Relaxed structures from a DFT study of one Cr atom on free-standing pristine monolayer h-BN, at 4% biaxial tension

They can include metastable forms and reference structures, such as a clean host or a free molecule. Learned potentials proposed many of the starting structures, and made any amorphous part.

A slab (B36CrN36, net moment 4 μB), relaxed in r2SCAN+rVV10:
73
Lattice="15.5963 0 0 -7.7981 13.5068 0 0 0 14" pbc="T T F"
N 1.3 0.774 5.747
N 14.293 0.774 5.747
B -0.002 1.525 5.748
B 12.992 1.524 5.75
N -0.002 3.022 5.748
N 2.599 3.023 5.75
N 12.994 3.023 5.75
B -1.302 3.773 5.75
N -3.9 9.775 5.749
N 3.897 9.775 5.749
N 6.495 9.772 5.748
N 9.098 9.772 5.747
B -5.197 10.523 5.749
B 5.194 10.524 5.749
N -5.197 12.026 5.747
N -2.6 12.026 5.75
N 5.194 12.026 5.747
N 3.899 0.771 5.75
N 6.497 0.771 5.751
N 9.096 0.771 5.751
N 11.694 0.771 5.75
B 2.601 1.524 5.75
B 5.198 1.522 5.751
B 7.796 1.521 5.751
B 10.395 1.522 5.751
N 5.198 3.022 5.751
N 7.797 3.022 5.751
N 10.395 3.022 5.751
B 1.299 3.773 5.75
B 3.898 3.773 5.751
B 6.497 3.772 5.751
B 9.096 3.772 5.751
B 11.695 3.773 5.751
N -1.301 5.273 5.75
N 1.298 5.273 5.75
N 3.898 5.273 5.751
N 6.497 5.272 5.751
N 9.096 5.272 5.751
N 11.695 5.273 5.75
B -2.601 6.023 5.751
B -0.002 6.023 5.751
B 2.598 6.023 5.751
B 5.197 6.022 5.751
B 7.797 6.022 5.751
B 10.396 6.022 5.751
N -2.601 7.524 5.75
N -0.002 7.524 5.751
N 2.598 7.524 5.751
N 5.197 7.523 5.75
N 7.797 7.522 5.75
N 10.396 7.523 5.75
B -3.9 8.273 5.751
B -1.301 8.274 5.751
B 1.298 8.274 5.751
B 3.897 8.273 5.751
B 6.496 8.27 5.75
B 9.097 8.27 5.75
N -1.301 9.775 5.75
N 1.298 9.775 5.75
B -2.6 10.525 5.75
B -0.002 10.526 5.751
B 2.597 10.525 5.751
B 7.796 10.513 5.756
N -0.002 12.026 5.751
N 2.597 12.026 5.75
N 7.796 12.026 5.756
B -6.489 12.783 5.757
B -3.897 12.778 5.75
B -1.3 12.777 5.751
B 1.297 12.777 5.751
B 3.893 12.778 5.75
B 6.486 12.783 5.756
Cr 7.82 12.071 8.253

A slab (B36CrN36, net moment 4 μB), relaxed in r2SCAN+rVV10:
73
Lattice="15.5963 0 0 -7.7981 13.5068 0 0 0 14" pbc="T T F"
N 3.893 0.755 5.746
N 6.49 0.755 5.748
N 9.088 0.755 5.749
N 11.686 0.755 5.748
N 14.283 0.755 5.746
B 5.193 1.507 5.749
B 7.789 1.506 5.749
B 10.387 1.506 5.749
B 12.983 1.507 5.749
N -0.012 3.01 5.745
N 2.591 3.01 5.746
N 5.19 3.007 5.749
N 7.789 3.007 5.749
N 10.387 3.007 5.749
N 12.986 3.007 5.749
B -1.313 3.76 5.749
B 1.29 3.76 5.747
B 3.892 3.76 5.749
B 6.49 3.758 5.75
B 9.088 3.757 5.75
B 11.686 3.757 5.75
N -1.311 5.259 5.748
N 1.29 5.258 5.747
N 3.89 5.259 5.748
N 6.489 5.258 5.749
N 9.088 5.258 5.749
N 11.687 5.258 5.749
B -2.61 6.008 5.749
B -0.011 6.009 5.749
B 2.59 6.009 5.749
B 5.19 6.009 5.749
B 7.789 6.008 5.75
B 10.387 6.008 5.75
N -2.609 7.509 5.749
N -0.01 7.509 5.749
N 2.59 7.509 5.749
N 5.189 7.509 5.749
N 7.788 7.508 5.749
N 10.388 7.508 5.749
B -3.909 8.258 5.749
B -1.31 8.259 5.749
B 1.29 8.259 5.749
B 3.889 8.259 5.749
B 6.488 8.258 5.749
B 9.088 8.258 5.75
N -3.909 9.759 5.748
N -1.31 9.76 5.749
N 1.29 9.76 5.749
N 3.889 9.76 5.749
N 6.488 9.759 5.748
N 9.088 9.758 5.749
B -5.208 10.506 5.749
B -2.609 10.509 5.749
B -0.01 10.51 5.749
B 2.589 10.51 5.749
B 5.188 10.509 5.749
B 7.787 10.506 5.749
N -5.207 12.008 5.746
N -2.609 12.011 5.747
N -0.01 12.011 5.749
N 2.589 12.011 5.749
N 5.188 12.011 5.747
N 7.786 12.008 5.746
B -3.906 12.759 5.748
B -1.308 12.761 5.749
B 1.29 12.761 5.749
B 3.888 12.761 5.749
B 6.485 12.759 5.747
N 1.29 0.755 5.756
B -0.021 1.512 5.755
B 2.6 1.512 5.755
B -6.508 12.749 5.755
Cr 1.269 0.779 8.255

A slab (B36CrN36, net moment 4 μB), relaxed in r2SCAN+rVV10:
73
Lattice="15.5963 0 0 -7.7981 13.5068 0 0 0 14" pbc="T T F"
N 1.283 0.737 5.746
N 3.881 0.74 5.747
N 6.48 0.74 5.749
N 9.079 0.74 5.749
N 11.678 0.74 5.747
N 14.276 0.737 5.746
B 2.584 1.489 5.748
B 5.181 1.49 5.749
B 7.779 1.491 5.749
B 10.377 1.49 5.749
B 12.975 1.489 5.747
N 2.584 2.991 5.746
N 5.181 2.991 5.748
N 7.779 2.991 5.749
N 10.377 2.991 5.748
N 12.974 2.991 5.746
B 3.884 3.743 5.749
B 6.481 3.742 5.75
B 9.078 3.742 5.75
B 11.674 3.743 5.749
N -1.32 5.245 5.746
N 1.282 5.245 5.746
N 3.881 5.243 5.749
N 6.48 5.243 5.749
N 9.078 5.243 5.749
N 11.677 5.243 5.749
B -2.621 5.996 5.749
B -0.019 5.996 5.747
B 2.583 5.996 5.749
B 5.181 5.993 5.75
B 7.779 5.993 5.75
B 10.377 5.993 5.75
N -2.619 7.494 5.748
N -0.019 7.494 5.747
N 2.581 7.494 5.748
N 5.18 7.494 5.749
N 7.779 7.493 5.75
N 10.378 7.494 5.749
B -3.919 8.244 5.75
B -1.319 8.245 5.749
B 1.281 8.245 5.749
B 3.881 8.244 5.749
B 6.48 8.244 5.75
B 9.079 8.244 5.75
N -3.918 9.744 5.749
N -1.319 9.745 5.749
N 1.281 9.745 5.749
N 3.88 9.744 5.749
N 6.48 9.744 5.749
N 9.079 9.744 5.749
B -5.218 10.494 5.75
B -2.619 10.495 5.749
B -0.019 10.495 5.749
B 2.581 10.495 5.749
B 5.18 10.494 5.75
B 7.779 10.493 5.75
N -5.217 11.994 5.748
N -2.618 11.996 5.749
N -0.019 11.996 5.749
N 2.58 11.995 5.749
N 5.179 11.994 5.748
N 7.779 11.994 5.749
B -6.516 12.742 5.749
B -3.918 12.745 5.749
B -1.318 12.746 5.749
B 1.281 12.746 5.749
B 3.88 12.745 5.749
B 6.479 12.742 5.749
B -0.019 1.478 5.755
N -0.019 2.991 5.755
B -1.329 3.748 5.755
B 1.292 3.748 5.755
Cr -0.026 3.004 8.254

A slab (B36CrN36), relaxed in r2SCAN+rVV10:
73
Lattice="15.5963 0 0 -7.7981 13.5068 0 0 0 14" pbc="T T F"
N 3.95 0.752 6.1
N 6.497 0.759 6.067
N 9.056 0.759 6.069
N 11.599 0.75 6.078
B 5.223 1.515 6.08
B 7.778 1.515 6.073
B 10.336 1.513 6.073
N 5.19 3.015 6.109
N 7.774 3.016 6.083
N 10.358 3.018 6.091
B 6.482 3.769 6.097
B 9.069 3.769 6.088
B 11.659 3.773 6.115
N -1.349 5.337 6.078
N 1.293 5.309 6.13
N 3.883 5.268 6.126
N 6.478 5.267 6.103
N 9.069 5.268 6.093
N 11.663 5.277 6.091
B -2.642 6.049 6.073
B -0.024 6.049 6.097
B 2.587 6.035 6.114
B 5.18 6.016 6.11
B 7.774 6.016 6.099
B 10.368 6.018 6.088
N -2.629 7.535 6.07
N -0.021 7.537 6.081
N 2.582 7.527 6.095
N 5.178 7.515 6.104
N 7.775 7.514 6.103
N 10.372 7.516 6.083
B -3.922 8.263 6.073
B -1.322 8.275 6.071
B 1.28 8.275 6.086
B 3.878 8.266 6.098
B 6.477 8.263 6.11
B 9.074 8.259 6.097
N -3.908 9.751 6.067
N -1.317 9.768 6.068
N 1.276 9.768 6.08
N 3.87 9.758 6.095
N 6.476 9.761 6.126
N 9.081 9.755 6.109
B -5.2 10.476 6.08
B -2.61 10.506 6.067
B -0.019 10.516 6.072
B 2.572 10.511 6.085
B 5.164 10.499 6.114
N -5.175 11.96 6.1
N -2.601 12.006 6.069
N -0.021 12.013 6.068
N 2.56 12.007 6.081
N 5.146 11.983 6.13
B -3.881 12.745 6.095
B -1.307 12.765 6.066
B 1.27 12.765 6.071
B 3.847 12.753 6.097
B 12.882 1.48 6.178
N 12.952 3.027 6.168
B 3.888 3.767 6.157
B -1.34 3.861 6.177
B 7.779 10.507 6.157
B 2.708 1.508 6.294
N 2.594 3.005 6.256
B 1.27 3.819 6.262
N 7.792 12.009 6.256
B -6.451 12.657 6.294
B 6.425 12.747 6.262
N 14.07 0.676 6.39
N -0.05 3.234 6.389
N 1.553 0.604 6.659
Cr -0.629 1.864 7.553
B 1.099 0.866 7.933

A slab (B36CrN36, net moment 2 μB), relaxed in r2SCAN+rVV10:
73
Lattice="15.5963 0 0 -7.7981 13.5068 0 0 0 14" pbc="T T F"
N 11.604 0.739 6.011
N 6.49 0.762 6.012
N 9.056 0.757 6.009
B 5.215 1.52 6.024
B 7.778 1.514 6.013
B 10.341 1.506 6.015
N 5.196 3.019 6.03
N 7.783 3.014 6.019
N 10.374 3.011 6.035
B 3.9 3.777 6.047
B 6.491 3.768 6.023
B 9.081 3.764 6.026
N -1.337 5.338 6.011
N 1.312 5.342 6.014
N 3.894 5.277 6.021
N 6.488 5.265 6.021
N 9.081 5.262 6.026
N 11.677 5.268 6.035
B -2.633 6.048 6.015
B 5.19 6.017 6.018
B 7.784 6.011 6.023
B 10.378 6.01 6.026
B -0.014 6.062 6.009
B 2.603 6.054 6.011
N -2.626 7.536 6.009
N -0.02 7.546 6.003
N 2.587 7.537 6.005
N 5.183 7.512 6.013
N 7.782 7.506 6.021
N 10.379 7.51 6.019
B -3.922 8.264 6.013
B -1.324 8.281 6.005
B 1.281 8.281 6.004
B 3.881 8.264 6.008
B 6.481 8.254 6.018
B 9.079 8.252 6.023
N 3.863 9.748 6.005
N 6.474 9.746 6.022
N 9.081 9.747 6.03
N -3.913 9.755 6.012
N -1.323 9.774 6.006
N 1.271 9.771 6.003
B -5.208 10.481 6.024
B -2.618 10.512 6.012
B -0.026 10.519 6.005
B 2.566 10.507 6.004
B 5.156 10.476 6.011
B 7.776 10.491 6.047
N 5.127 11.95 6.014
N -2.613 12.013 6.019
N -0.029 12.016 6.006
N 2.552 12.002 6.003
B 3.841 12.738 6.009
B -3.897 12.754 6.047
B -1.316 12.768 6.012
B 1.264 12.763 6.005
N 3.932 0.761 6.051
B 12.891 1.463 6.077
N 2.604 3.028 6.104
N 12.983 3.009 6.094
B 11.679 3.762 6.059
B -1.32 3.862 6.077
B 1.308 3.866 6.093
N -5.192 11.971 6.051
N 7.777 11.987 6.104
B 6.403 12.691 6.093
N 14.065 0.612 6.173
B 2.684 1.532 6.175
N 0.004 3.271 6.173
B -6.483 12.666 6.176
N 1.475 0.648 6.493
Cr -0.202 1.617 6.962
B 1.273 0.765 7.997
